Relaxed structures from a DFT study of these cases:
- an O vacancy with added NH near the interface of amorphous SiO2 on amorphous InGaZnO4
- an O vacancy near the interface of amorphous SiO2 on amorphous InGaZnO4

They can include metastable forms and reference structures, such as a clean host or a free molecule. Learned potentials proposed many of the starting structures, and made any amorphous part.

A periodic cell (Ga20HIn20NO149Si35Zn20, charge +4), relaxed in r2SCAN:
246
Lattice="11 0 0 0 11 0 0 0 26.3236" pbc="T T T"
Si 9.357 10.146 0.057
O 7.673 10 0.204
O 4.739 10.253 0.208
O 6.759 1.905 0.416
Zn 0.555 5.778 0.42
O 9.807 0.597 0.496
O 1.618 7.474 0.507
Zn 8.855 2.18 0.55
O 4.704 3.774 0.583
Ga 6.306 0.171 0.733
O 2.19 2.499 0.674
O 2.076 10.392 0.793
In 5.505 5.793 0.949
O 9.651 5.993 0.883
O 10.115 9.08 1.054
O 6.737 7.468 1.155
In 8.788 7.595 1.731
Ga 0.96 8.804 1.788
Zn 3.035 3.877 1.893
In 1.879 1.034 2.14
O 9.057 3.312 2.092
O 1.102 4.766 2.101
Zn 4.551 9.441 2.513
O 6.053 10.839 2.518
O 4.281 5.426 2.657
Ga 10.701 3.697 2.775
O 2.708 8.491 2.807
O 10.957 7.563 3.04
O 0.71 10.313 3.091
O 0.445 2.101 3.248
O 5.959 2.826 3.196
O 3.494 10.943 3.321
O 3.132 2.561 3.409
Zn 7.828 2.649 3.352
O 8.235 8.692 3.421
O 7.005 5.532 3.687
Zn 0.823 5.967 3.7
Zn 3.637 7.003 3.659
Zn 7.54 10.427 3.719
Ga 5.481 4.494 3.774
In 5.021 1.186 4.02
O 8.553 1.027 4.149
O 5.144 8.251 4.134
Ga 2.209 9.864 4.101
Zn 6.875 7.413 4.241
O 10.353 4.632 4.41
In 10.617 0.698 4.544
In 9.903 8.231 4.733
O 2.374 6.141 4.895
Ga 2.518 2.234 5.124
In 8.394 5.079 5.313
O 6.391 10.905 5.293
O 1.645 0.615 5.352
O 4.749 4.601 5.465
O 7.294 3.312 5.589
O 8.322 7.113 5.565
O 2.234 9.032 5.686
O 10.216 9.996 5.697
Zn 5.431 9.251 5.804
O 4.17 1.772 5.882
O 0.046 7.105 6.149
O 10.121 1.969 6.25
Zn 10.853 3.794 6.207
In 7.946 1.396 6.283
O 1.84 3.577 6.251
Ga 3.144 4.967 6.325
Ga 1.831 7.394 6.292
Ga 5.678 3.616 6.764
O 4.151 10.146 7.103
O 9.44 4.925 7.243
O 6.118 8.114 7.248
In 1.804 10.542 7.173
O 2.918 6.446 7.415
O 6.087 1.932 7.53
Zn 9.705 10.049 7.523
Ga 4.51 0.94 7.64
Ga 10.041 6.695 7.645
O 6.544 4.971 7.789
H 4.184 9.45 7.781
N 7.85 10.778 7.841
O 3.962 3.933 7.896
O 9.189 8.23 8.221
Ga 7.438 8.914 8.181
O 2.733 1.191 8.258
Zn 10.405 1.812 8.261
O 0.106 0.02 8.398
O 8.548 2.33 8.377
O 1.664 8.827 8.396
Ga 2.426 3.005 8.479
Zn 5.679 6.644 8.495
Ga 7.933 4.064 8.655
O 0.607 3.295 8.8
O 0.372 6.248 8.88
Ga 6.998 1.224 9.18
In 2.34 7.051 9.408
O 5.172 0.464 9.455
O 4.38 7.715 9.561
Ga 10.797 4.717 9.694
Zn 4.924 4.053 9.84
O 6.662 3.121 9.898
O 8.95 4.963 9.927
Zn 0.79 9.57 9.921
O 6.966 8.865 9.97
O 3.213 3 10.268
In 4.985 9.55 10.307
O 6.223 5.954 10.503
O 3.433 5.573 10.575
O 7.723 0.576 10.809
O 10.392 10.32 10.926
In 3.061 1.104 10.989
O 3.01 10.096 10.971
O 1.365 8.049 11.132
In 8.492 9.521 11.193
Ga 7.917 5.83 11.267
O 9.728 2.492 11.426
O 0.509 4.945 11.38
Ga 4.749 6.622 11.423
Zn 2.359 4.25 11.525
In 7.685 2.539 11.747
O 8.931 7.293 11.77
Ga 10.576 0.911 11.888
O 1.249 1.653 11.954
O 4.836 8.396 12.172
O 5.699 2.474 12.405
In 0.194 6.884 12.411
Zn 10.442 3.854 12.622
O 7.671 4.538 12.569
In 2.685 8.957 12.836
O 3.555 1.113 13.081
O 4.59 5.624 13.11
O 7.63 9.448 13.111
O 9.873 0.033 13.415
O 2.239 6.848 13.39
O 2.431 4.154 13.466
O 5.887 0.075 13.626
Si 5.06 1.473 13.558
O 10.218 5.502 13.674
Zn 8.552 7.814 13.73
O 10.439 8.391 13.709
Ga 5.766 9.111 13.691
O 1.345 10.231 13.799
In 6.045 4.17 13.917
Si 3.13 5.578 13.931
Zn 7.861 0.186 14.011
In 1.863 2.064 13.995
O 8.163 2.088 14.063
O 10.802 2.665 14.111
Si 10.82 9.899 14.176
O 6.605 7.598 14.44
O 4.059 9.171 14.581
O 5.098 2.503 14.787
Si 9.436 2.54 15.002
Si 9.788 5.436 15.238
O 3.442 5.617 15.509
O 8.665 6.626 15.461
O 9.095 4.02 15.564
O 6.417 5.177 15.601
Si 7.003 6.635 15.703
O 10.338 10.013 15.727
O 2.194 2.023 15.959
O 0.086 5.681 16.131
O 9.743 1.539 16.222
Si 4.041 9.668 16.153
O 5.378 10.576 16.268
O 7.882 10.793 16.395
O 2.732 10.508 16.549
Si 9.495 0.007 16.677
Si 3.592 5.079 17.043
O 4.43 3.714 17.062
O 6.639 7.334 17.095
Si 2.471 1.003 17.164
O 4.237 8.447 17.166
Si 6.507 0.164 17.253
O 6.304 1.757 17.414
O 2.095 4.886 17.636
Si 0.603 5.51 17.65
Si 5.255 7.458 17.945
O 3.776 1.419 18.04
Si 4.973 2.516 17.981
O 4.438 6.075 18.003
O 1.198 0.99 18.145
O 9.876 10.78 18.212
O 0.626 7.003 18.269
O 10.576 4.57 18.474
O 6.509 10.466 18.705
Si 10.887 0.753 19.048
O 10.042 2.106 19.287
O 5.366 3.098 19.438
O 5.756 8.035 19.373
O 2.642 8.084 19.623
Si 1.175 7.4 19.726
Si 10.335 3.616 19.759
Si 5.887 9.578 19.907
O 4.361 9.966 20.299
O 0.34 0.091 20.432
O 3.133 4.075 20.401
O 0.191 8.457 20.451
O 1.307 6.057 20.606
O 0.664 3.537 20.663
Si 4.705 3.889 20.671
O 9.11 4.173 20.685
O 5.301 5.388 20.866
Si 3.359 8.835 20.875
Si 1.78 4.599 21.088
Si 0.646 9.769 21.298
O 6.726 9.75 21.266
O 2.208 9.609 21.703
O 4.089 7.692 21.781
O 4.929 3.048 22.035
Si 5.052 6.428 22.079
Si 8.823 3.98 22.26
O 6.517 6.981 22.449
O 7.52 3.08 22.524
O 1.96 4.699 22.689
O 10.841 9.886 22.672
O 6.059 0.854 22.812
O 8.937 8.075 22.826
Si 6.751 10.397 22.767
O 10.159 3.377 22.948
Si 6.094 2.449 22.97
O 8.589 5.418 23.067
O 8.334 10.654 23.053
Si 7.905 6.912 23.218
O 4.421 5.572 23.336
Si 9.449 9.534 23.35
Si 2.984 5.021 23.879
O 6.106 9.443 23.891
O 5.787 2.855 24.517
Si 10.633 3.376 24.493
O 0.802 2.294 24.744
O 3.045 3.644 24.755
O 2.423 6.27 24.778
O 7.655 6.966 24.837
O 9.709 9.534 24.938
O 3.053 0.871 25.136
O 10.964 4.877 25.076
O 2.908 9.044 25.072
O 9.21 3.135 25.288
Si 2.302 2.328 25.375
In 8.755 5.239 25.524
In 6.245 8.434 25.632
Si 2.833 7.534 25.707
Si 3.172 10.429 25.901
Si 5.982 3.217 26.069
O 4.385 7.268 26.212
O 6.942 4.539 26.275

A periodic cell (Ga20HIn20NO149Si35Zn20, charge +1, net moment 1 μB), relaxed in r2SCAN:
246
Lattice="11 0 0 0 11 0 0 0 26.3236" pbc="T T T"
Si 9.306 10.068 0.121
O 4.715 10.262 0.088
O 7.612 9.942 0.164
O 6.714 1.872 0.387
O 9.739 0.531 0.514
O 1.523 7.437 0.517
Zn 8.819 2.138 0.602
O 4.637 3.715 0.565
Zn 0.427 5.751 0.582
Ga 6.266 0.136 0.698
O 2.146 2.478 0.739
O 2.033 10.385 0.816
In 5.388 5.771 0.905
O 9.518 6 0.99
O 6.594 7.467 1.163
O 9.981 9.011 1.187
In 8.591 7.548 1.885
Ga 0.892 8.691 1.889
Zn 3.008 3.828 1.971
In 1.864 0.969 2.193
O 9.041 3.203 2.201
O 1.058 4.701 2.198
O 6.084 10.795 2.471
O 4.298 5.34 2.663
Zn 4.7 9.339 2.733
O 2.67 8.405 2.822
Ga 10.692 3.577 2.864
O 10.931 7.449 3.086
O 6.01 2.808 3.2
O 0.705 10.194 3.209
O 0.436 1.975 3.344
O 3.503 10.884 3.252
Zn 7.862 2.44 3.477
O 3.135 2.497 3.469
Zn 3.623 6.918 3.665
O 8.131 8.542 3.667
Ga 5.572 4.492 3.777
O 7.038 5.61 3.874
Zn 0.799 5.892 3.871
Zn 7.406 10.308 3.864
In 5.003 1.167 3.98
Ga 2.283 9.788 4.116
O 5.1 8.085 4.212
O 8.544 0.835 4.354
O 10.382 4.507 4.505
In 10.672 0.565 4.691
Zn 6.815 7.379 4.845
In 9.933 8.189 4.762
O 2.409 6.114 4.946
Ga 2.586 2.189 5.211
O 5.946 10.662 5.157
In 8.429 4.956 5.333
O 1.788 0.523 5.422
O 4.808 4.584 5.453
O 7.33 3.181 5.6
O 2.712 8.993 5.697
O 4.315 1.889 5.932
O 8.584 6.96 5.869
O 10.35 9.851 5.858
Zn 4.896 9.155 5.965
O 0.184 7.019 6.069
O 1.922 3.561 6.305
Zn 10.946 3.701 6.324
Ga 3.209 4.981 6.298
H 7.092 10.391 6.275
O 10.296 1.873 6.367
Ga 1.922 7.478 6.435
In 8.202 1.477 6.486
Ga 5.671 3.497 6.74
O 6.181 7.862 6.954
N 7.846 10.402 7.022
O 9.468 4.736 7.262
In 2.101 10.498 7.286
O 3.084 6.425 7.434
Ga 10.017 6.554 7.467
O 6.214 1.802 7.634
O 4.269 10.131 7.615
Ga 4.566 0.956 7.659
O 6.608 4.894 7.682
Zn 10.488 9.427 7.753
O 4.053 3.933 7.916
Ga 7.554 8.693 7.876
O 1.463 8.599 8.051
O 2.803 1.295 8.205
Zn 5.554 6.565 8.324
O 9.248 8.057 8.303
Zn 10.497 1.648 8.431
O 8.593 2.235 8.505
Ga 2.454 3.062 8.479
O 0.388 10.954 8.511
Ga 7.986 4.045 8.629
O 0.396 6.122 8.727
O 0.618 3.256 8.813
In 2.261 7.014 9.379
Ga 6.797 1.496 9.472
O 4.333 7.673 9.495
O 6.92 9.176 9.554
O 5.042 0.727 9.713
Ga 10.795 4.686 9.685
In 4.812 9.627 9.787
O 6.668 3.318 9.946
Zn 4.888 4.167 9.868
O 8.959 4.972 9.91
Zn 0.972 9.799 10.154
O 3.191 3.078 10.271
O 6.235 6.088 10.423
O 3.441 5.614 10.57
O 2.87 10.164 10.775
O 7.684 0.721 10.871
O 10.3 10.427 10.883
In 3.186 1.175 11.012
In 8.375 9.659 10.97
O 1.371 8.059 11.063
Ga 7.904 5.877 11.21
O 0.535 5.03 11.339
Ga 4.748 6.76 11.324
O 9.771 2.592 11.43
Zn 2.363 4.305 11.53
O 8.925 7.35 11.653
Ga 10.571 0.98 11.881
In 7.745 2.673 11.866
O 1.287 1.651 11.966
O 4.787 8.544 12.03
O 5.701 2.52 12.344
In 0.141 6.96 12.352
Zn 10.561 3.909 12.64
O 7.601 4.68 12.583
In 2.717 8.971 12.761
O 7.589 9.514 12.885
O 3.602 1.131 13.088
O 4.555 5.755 13.069
O 9.916 0.11 13.436
O 2.186 6.911 13.382
O 2.438 4.212 13.46
Ga 5.763 9.226 13.549
Si 5.11 1.565 13.553
Zn 8.503 7.9 13.573
O 5.93 0.163 13.679
O 10.218 5.566 13.653
O 10.393 8.439 13.674
O 1.359 10.2 13.739
Zn 7.904 0.226 13.842
In 5.95 4.265 13.902
Si 3.106 5.662 13.901
In 1.903 2.085 14.004
O 8.209 2.14 14.028
O 10.848 2.723 14.139
Si 10.828 9.928 14.146
O 6.617 7.751 14.386
O 4.076 9.231 14.513
O 5.101 2.578 14.783
Si 9.464 2.589 14.989
Si 9.751 5.504 15.204
O 8.64 6.694 15.421
O 9.089 4.071 15.539
O 3.418 5.676 15.485
O 6.359 5.316 15.554
Si 6.982 6.758 15.633
O 10.366 10.053 15.709
O 2.092 2.065 15.98
O 0.033 5.734 16.139
Si 4.038 9.713 16.087
O 9.722 1.578 16.218
O 5.379 10.593 16.277
O 7.89 10.798 16.44
O 2.731 10.559 16.477
Si 9.499 0.036 16.656
Si 3.582 5.133 17.015
O 6.619 7.453 17.038
Si 2.455 1.035 17.138
O 4.388 3.758 17.058
O 4.178 8.48 17.107
Si 6.504 0.197 17.245
O 6.303 1.795 17.385
O 2.082 4.96 17.621
Si 0.572 5.535 17.641
Si 4.957 2.545 17.933
Si 5.231 7.526 17.881
O 3.779 1.435 18.004
O 4.441 6.129 17.968
O 1.247 0.95 18.208
O 9.903 10.782 18.186
O 0.57 7.017 18.298
O 10.577 4.567 18.483
O 6.465 10.54 18.726
Si 10.905 0.73 19.051
O 10.054 2.088 19.283
O 5.714 8.092 19.328
O 5.361 3.111 19.404
O 2.604 8.115 19.628
Si 1.155 7.395 19.742
Si 10.329 3.598 19.756
Si 5.862 9.615 19.906
O 4.34 9.981 20.349
O 3.116 4.016 20.401
O 0.27 0.051 20.461
O 0.163 8.413 20.511
O 1.338 6.038 20.592
O 0.648 3.521 20.673
Si 4.696 3.862 20.654
O 9.111 4.143 20.703
O 5.247 5.375 20.869
Si 3.329 8.843 20.889
Si 1.775 4.572 21.083
Si 0.601 9.745 21.337
O 6.73 9.763 21.255
O 2.172 9.604 21.725
O 4.048 7.676 21.777
O 4.946 3.013 22.008
Si 5.005 6.409 22.087
Si 8.816 3.964 22.283
O 6.477 6.952 22.44
O 7.526 3.035 22.523
O 1.935 4.672 22.682
O 10.808 9.841 22.72
O 6.057 0.826 22.847
Si 6.732 10.356 22.782
O 8.899 8.035 22.88
Si 6.092 2.424 22.974
O 10.146 3.401 23.007
O 8.536 5.399 23.063
O 8.306 10.595 23.133
Si 7.847 6.879 23.245
O 4.37 5.554 23.346
Si 9.428 9.481 23.429
O 6.045 9.37 23.843
Si 2.92 5.026 23.894
O 5.758 2.871 24.501
Si 10.556 3.401 24.579
O 2.336 6.305 24.72
O 0.724 2.315 24.832
O 2.959 3.664 24.796
O 7.56 6.92 24.855
O 9.721 9.443 25.011
O 2.803 9.047 25.088
O 2.968 0.883 25.154
O 10.89 4.892 25.179
O 9.12 3.132 25.327
Si 2.234 2.338 25.438
In 8.694 5.239 25.612
In 6.148 8.434 25.631
Si 2.723 7.531 25.705
Si 3.113 10.431 25.916
Si 5.937 3.187 26.072
O 4.279 7.242 26.183
O 6.867 4.527 26.306

A periodic cell (Ga20HIn20NO149Si35Zn20), relaxed in r2SCAN:
246
Lattice="11 0 0 0 11 0 0 0 26.3236" pbc="T T T"
O 4.769 10.297 0.039
Si 9.327 10.082 0.105
O 7.635 9.97 0.175
O 9.775 0.555 0.434
O 6.732 1.893 0.405
O 1.558 7.479 0.514
Zn 8.849 2.151 0.609
O 4.652 3.75 0.569
Zn 0.456 5.787 0.587
Ga 6.29 0.157 0.728
O 2.173 2.507 0.724
O 2.12 10.435 0.806
In 5.413 5.798 0.931
O 9.55 6.032 0.984
O 6.647 7.473 1.151
O 10.012 9.04 1.173
In 8.639 7.577 1.895
Ga 0.935 8.72 1.904
Zn 3.004 3.881 1.978
In 1.905 1.005 2.196
O 9.048 3.24 2.182
O 1.069 4.732 2.19
O 6.062 10.778 2.488
O 4.31 5.403 2.678
Zn 4.632 9.373 2.719
O 2.728 8.456 2.835
Ga 10.695 3.613 2.862
O 10.976 7.471 3.077
O 0.748 10.247 3.131
O 6.007 2.838 3.165
O 0.449 2.013 3.318
O 3.519 10.931 3.324
O 3.141 2.54 3.442
Zn 7.866 2.487 3.472
O 8.173 8.554 3.667
Ga 5.56 4.505 3.788
Zn 3.677 6.991 3.751
O 7.024 5.619 3.902
Zn 0.817 5.904 3.902
Zn 7.415 10.292 3.862
In 5.041 1.202 4.01
O 8.563 0.831 4.232
Ga 2.255 9.847 4.156
O 5.151 8.211 4.268
O 10.371 4.532 4.495
In 10.649 0.61 4.66
In 9.97 8.161 4.78
O 2.43 6.135 4.935
Zn 6.845 7.398 4.867
Ga 2.562 2.214 5.173
O 6.166 10.879 5.275
O 1.758 0.56 5.393
In 8.409 4.937 5.374
O 4.777 4.583 5.454
O 7.293 3.15 5.583
O 2.668 9.012 5.708
O 10.593 9.825 5.748
O 8.592 6.957 5.832
O 4.263 1.887 5.91
Zn 5.055 9.305 5.987
O 0.206 6.986 6.097
O 10.131 1.877 6.302
O 1.877 3.567 6.276
Zn 10.885 3.664 6.323
Ga 3.17 4.988 6.294
In 7.933 1.247 6.358
Ga 1.908 7.526 6.507
Ga 5.647 3.525 6.747
O 6.223 7.925 6.959
O 9.46 4.769 7.281
In 2.01 10.485 7.256
O 3.053 6.41 7.44
Ga 10.036 6.596 7.512
Ga 4.508 0.969 7.646
O 6.119 1.861 7.638
Zn 10.071 9.786 7.625
O 4.259 10.146 7.582
N 8.204 10.537 7.577
O 6.603 4.921 7.667
O 4.004 3.921 7.906
Ga 7.534 8.786 7.917
O 2.752 1.272 8.195
O 1.561 8.61 8.163
Zn 10.371 1.656 8.325
O 9.236 8.061 8.296
Zn 5.646 6.605 8.365
O 8.499 2.249 8.473
Ga 2.399 3.042 8.452
H 8.179 10.949 8.511
O 0.337 10.987 8.468
Ga 7.976 4.043 8.604
O 0.564 3.236 8.761
O 0.401 6.116 8.768
Ga 6.752 1.528 9.448
In 2.287 6.97 9.398
O 4.349 7.634 9.503
O 6.85 9.03 9.645
O 5.011 0.716 9.707
Ga 10.783 4.66 9.672
Zn 4.831 4.14 9.846
In 4.776 9.612 9.751
O 8.95 4.923 9.929
O 6.618 3.338 9.951
Zn 0.918 9.654 9.981
O 3.13 3.045 10.25
O 6.261 6.088 10.438
O 3.465 5.571 10.591
O 2.839 10.114 10.737
O 7.663 0.688 10.818
O 10.295 10.327 10.854
In 3.13 1.126 10.961
In 8.357 9.593 10.953
O 1.37 8.008 11.085
Ga 7.913 5.842 11.221
O 0.526 4.973 11.338
Ga 4.767 6.739 11.326
O 9.764 2.521 11.427
Zn 2.357 4.271 11.535
O 8.941 7.305 11.678
Ga 10.565 0.894 11.819
In 7.741 2.647 11.827
O 1.263 1.598 11.958
O 4.757 8.507 12.049
O 5.714 2.495 12.35
In 0.133 6.911 12.351
Zn 10.562 3.841 12.623
O 7.611 4.639 12.592
In 2.687 8.941 12.718
O 7.576 9.478 12.876
O 3.595 1.107 13.044
O 4.562 5.721 13.081
O 9.915 0.063 13.408
O 2.182 6.87 13.389
Si 5.096 1.531 13.534
O 2.445 4.171 13.465
Ga 5.744 9.194 13.541
O 10.226 5.508 13.65
Zn 8.504 7.881 13.577
O 5.918 0.13 13.669
O 10.4 8.397 13.694
Zn 7.899 0.204 13.774
O 1.361 10.173 13.754
In 5.949 4.218 13.891
Si 3.108 5.627 13.898
In 1.894 2.027 13.981
O 8.207 2.103 14.022
Si 10.826 9.895 14.139
O 10.851 2.691 14.15
O 6.615 7.734 14.401
O 4.062 9.211 14.513
O 5.076 2.535 14.775
Si 9.459 2.554 14.982
Si 9.748 5.459 15.193
O 8.638 6.651 15.411
O 9.081 4.032 15.542
O 6.352 5.279 15.545
O 3.412 5.65 15.489
Si 6.981 6.718 15.626
O 10.36 10.034 15.703
O 2.102 2.019 15.961
O 0.026 5.697 16.137
Si 4.038 9.686 16.081
O 9.712 1.554 16.224
O 5.369 10.582 16.277
O 2.728 10.516 16.504
O 7.887 10.767 16.454
Si 9.494 0.011 16.651
Si 3.581 5.114 17.014
O 6.635 7.399 17.047
Si 2.458 1.006 17.132
O 4.386 3.738 17.064
O 4.201 8.454 17.101
Si 6.5 0.18 17.237
O 6.303 1.779 17.385
O 2.082 4.941 17.629
Si 0.57 5.512 17.634
Si 4.955 2.522 17.933
Si 5.244 7.497 17.878
O 3.777 1.414 18.004
O 4.439 6.107 17.975
O 1.251 0.941 18.206
O 9.909 10.762 18.183
O 0.563 6.999 18.285
O 10.58 4.549 18.49
O 6.462 10.529 18.721
Si 10.909 0.713 19.044
O 10.062 2.071 19.291
O 5.723 8.075 19.325
O 5.356 3.083 19.409
O 2.601 8.107 19.606
Si 1.155 7.382 19.724
Si 10.336 3.581 19.762
Si 5.863 9.602 19.896
O 4.339 9.968 20.331
O 3.123 4.002 20.423
O 0.276 0.035 20.455
O 0.165 8.399 20.5
O 1.345 6.028 20.575
O 0.655 3.515 20.682
Si 4.705 3.845 20.659
O 9.114 4.124 20.703
O 5.262 5.358 20.858
Si 3.332 8.828 20.867
Si 1.78 4.57 21.089
O 6.727 9.766 21.245
Si 0.608 9.728 21.329
O 4.054 7.661 21.749
O 2.179 9.584 21.712
O 4.964 3.007 22.018
Si 5.02 6.402 22.068
Si 8.826 3.962 22.287
O 6.489 6.951 22.416
O 7.542 3.026 22.535
O 1.935 4.704 22.686
O 10.825 9.823 22.717
Si 6.75 10.355 22.774
O 6.07 0.823 22.863
O 8.905 8.033 22.851
Si 6.107 2.422 22.992
O 10.163 3.415 23.009
O 8.543 5.402 23.043
O 8.329 10.6 23.098
Si 7.855 6.88 23.231
O 4.385 5.559 23.329
Si 9.435 9.473 23.413
O 6.087 9.352 23.831
Si 2.933 5.054 23.892
O 5.775 2.876 24.516
Si 10.578 3.429 24.581
O 2.369 6.343 24.716
O 0.75 2.344 24.819
O 2.981 3.694 24.788
O 7.575 6.925 24.838
O 9.706 9.423 24.996
O 3.004 0.92 25.119
O 2.843 9.08 25.071
O 10.914 4.92 25.174
O 9.144 3.159 25.332
Si 2.26 2.365 25.43
In 8.711 5.26 25.627
In 6.183 8.456 25.642
Si 2.759 7.569 25.704
Si 3.165 10.472 25.889
Si 5.953 3.208 26.089
O 4.312 7.272 26.186
O 6.884 4.547 26.309

A periodic cell (Ga20HIn20NO149Si35Zn20), relaxed in r2SCAN:
246
Lattice="11 0 0 0 11 0 0 0 26.3236" pbc="T T T"
Si 9.324 10.107 0.091
O 4.763 10.322 0.065
O 7.632 9.997 0.167
O 9.773 0.58 0.416
O 6.731 1.917 0.413
O 1.562 7.509 0.507
Zn 8.845 2.171 0.604
O 4.652 3.779 0.57
Zn 0.471 5.818 0.556
Ga 6.291 0.181 0.745
O 2.176 2.538 0.716
O 2.103 10.455 0.81
In 5.421 5.824 0.935
O 9.568 6.066 0.98
O 6.664 7.492 1.141
O 10.015 9.072 1.163
In 8.651 7.602 1.907
Ga 0.931 8.764 1.888
Zn 3.024 3.899 1.977
In 1.922 1.044 2.188
O 9.04 3.288 2.154
O 1.087 4.779 2.169
O 6.085 10.819 2.509
O 4.314 5.427 2.68
Zn 4.659 9.411 2.733
Ga 10.689 3.678 2.825
O 2.704 8.489 2.829
O 10.954 7.534 3.08
O 5.979 2.873 3.179
O 0.734 10.281 3.151
O 0.431 2.061 3.257
O 3.529 10.954 3.321
O 3.136 2.538 3.425
Zn 7.85 2.586 3.462
Zn 3.657 7.01 3.717
O 8.161 8.601 3.657
Ga 5.587 4.557 3.799
O 7.032 5.704 3.882
Zn 0.829 5.969 3.855
Zn 7.434 10.353 3.91
In 5.043 1.226 4.056
Ga 2.263 9.879 4.144
O 8.533 0.936 4.271
O 5.118 8.217 4.254
O 10.348 4.647 4.425
In 10.651 0.666 4.599
In 9.965 8.247 4.783
O 2.407 6.213 4.945
Zn 6.84 7.479 4.86
Ga 2.535 2.229 5.159
O 6.119 10.826 5.285
O 1.724 0.572 5.402
O 4.792 4.631 5.45
In 8.42 5.054 5.376
O 7.338 3.28 5.52
O 2.647 9.073 5.715
O 10.252 9.99 5.756
O 4.201 1.863 5.939
O 8.593 7.054 5.872
Zn 4.972 9.303 5.972
O 1.827 3.651 6.091
O 0.213 7.143 6.128
O 10.252 1.988 6.24
Zn 10.906 3.82 6.231
Ga 3.139 4.992 6.256
In 8.131 1.509 6.369
Ga 1.946 7.572 6.516
Ga 5.614 3.575 6.784
O 6.181 7.951 6.957
H 7.055 10.636 6.975
O 9.521 4.861 7.263
In 2.031 10.556 7.292
O 3.151 6.468 7.41
O 6.171 1.931 7.537
Ga 10.024 6.717 7.511
Zn 9.787 10.043 7.632
O 4.229 10.166 7.58
Ga 4.576 0.983 7.711
O 6.595 4.933 7.701
N 7.751 10.685 7.746
O 3.942 3.995 7.796
Zn 5.329 6.498 8.089
Ga 7.453 8.719 8.058
O 1.648 8.66 8.209
Zn 10.584 1.812 8.277
O 9.232 8.217 8.297
O 0.273 0.023 8.386
O 2.81 1.316 8.371
O 8.672 2.283 8.362
Ga 2.571 3.127 8.636
Ga 7.945 4.007 8.644
O 0.728 3.34 8.833
O 0.381 6.228 8.776
Ga 7.088 1.137 9.202
In 2.294 7.004 9.423
O 4.432 7.529 9.51
O 5.184 0.622 9.625
Ga 10.781 4.743 9.641
O 6.854 8.815 9.798
In 4.816 9.537 9.764
O 6.841 3.031 9.898
O 8.937 4.957 9.897
Zn 0.92 9.598 9.931
O 3.364 3.087 10.392
Zn 5.204 3.803 10.549
O 6.128 5.644 10.726
O 2.902 10.066 10.711
O 7.784 0.511 10.819
O 3.218 5.705 10.757
O 10.344 10.245 10.82
In 3.158 1.078 10.896
In 8.425 9.449 11.013
O 1.362 8.028 11.134
O 0.452 4.948 11.35
Ga 7.901 5.721 11.295
Ga 4.709 6.65 11.347
O 9.787 2.451 11.36
Zn 2.286 4.251 11.572
O 8.877 7.226 11.718
Ga 10.592 0.834 11.752
In 7.766 2.431 11.775
O 1.291 1.556 11.867
O 4.766 8.425 12.056
O 5.68 2.53 12.251
In 0.205 6.86 12.402
Zn 10.396 3.835 12.588
O 7.775 4.44 12.632
In 2.703 8.902 12.719
O 3.589 1.123 13.001
O 7.61 9.408 12.953
O 4.575 5.607 13.134
O 9.941 0.027 13.357
O 2.209 6.834 13.438
O 5.92 0.12 13.52
Si 5.096 1.523 13.459
O 2.407 4.131 13.503
Ga 5.764 9.139 13.525
Zn 8.529 7.803 13.633
O 10.23 5.494 13.674
O 10.419 8.368 13.676
O 1.385 10.155 13.749
Zn 7.908 0.132 13.805
In 1.861 1.999 13.925
In 6.066 4.19 13.924
Si 3.117 5.564 13.933
O 8.198 2.021 14.03
O 10.825 2.661 14.088
Si 10.844 9.871 14.11
O 6.6 7.668 14.436
O 4.09 9.2 14.498
O 5.174 2.495 14.719
Si 9.461 2.507 14.958
Si 9.76 5.414 15.213
O 8.655 6.614 15.444
O 9.079 3.984 15.527
O 3.405 5.626 15.525
O 6.387 5.231 15.602
Si 6.995 6.68 15.668
O 10.359 10.007 15.672
O 2.131 1.973 15.904
O 0.043 5.636 16.148
Si 4.069 9.671 16.065
O 9.751 1.526 16.207
O 5.394 10.589 16.229
O 7.902 10.759 16.44
O 2.751 10.48 16.501
Si 9.514 10.986 16.635
Si 3.587 5.09 17.04
Si 2.472 0.98 17.096
O 4.401 3.716 17.062
O 6.667 7.357 17.093
O 4.255 8.446 17.09
Si 6.511 0.17 17.22
O 6.315 1.766 17.392
Si 0.582 5.482 17.65
O 2.093 4.908 17.668
Si 4.96 2.501 17.936
Si 5.261 7.475 17.897
O 3.784 1.391 17.981
O 4.442 6.093 17.994
O 1.256 0.935 18.164
O 9.927 10.738 18.167
O 0.566 6.981 18.274
O 10.581 4.532 18.503
O 6.455 10.499 18.694
Si 10.928 0.698 19.02
O 10.078 2.051 19.284
O 5.723 8.06 19.346
O 5.344 3.059 19.418
O 2.595 8.1 19.592
Si 1.149 7.374 19.714
Si 10.34 3.558 19.769
Si 5.857 9.598 19.891
O 4.33 9.963 20.316
O 0.308 0.024 20.428
O 3.122 4.006 20.431
O 0.159 8.392 20.489
O 1.335 6.022 20.568
O 0.656 3.505 20.695
Si 4.703 3.837 20.663
O 9.108 4.096 20.697
O 5.275 5.347 20.855
Si 3.328 8.818 20.854
Si 1.776 4.57 21.093
O 6.716 9.787 21.239
Si 0.61 9.72 21.316
O 4.053 7.652 21.733
O 2.177 9.564 21.71
O 4.956 3.007 22.027
Si 5.027 6.401 22.057
Si 8.821 3.963 22.284
O 6.491 6.962 22.403
O 7.536 3.032 22.544
O 1.933 4.722 22.688
O 10.819 9.835 22.698
O 8.904 8.044 22.84
Si 6.743 10.366 22.771
O 6.062 0.831 22.877
Si 6.102 2.43 23.003
O 10.16 3.422 23.006
O 8.544 5.412 23.019
O 8.324 10.61 23.087
Si 7.857 6.886 23.218
O 4.391 5.567 23.323
Si 9.431 9.485 23.4
O 6.083 9.359 23.826
Si 2.938 5.071 23.889
O 5.773 2.891 24.525
Si 10.579 3.45 24.576
O 2.381 6.362 24.716
O 0.752 2.366 24.815
O 2.988 3.71 24.781
O 7.578 6.932 24.825
O 9.701 9.441 24.984
O 3.002 0.938 25.126
O 2.85 9.104 25.075
O 10.915 4.945 25.159
O 9.146 3.186 25.331
Si 2.261 2.387 25.425
In 8.714 5.282 25.636
In 6.195 8.474 25.639
Si 2.768 7.591 25.703
Si 3.164 10.492 25.9
Si 5.953 3.231 26.095
O 4.319 7.296 26.188
O 6.886 4.568 26.314
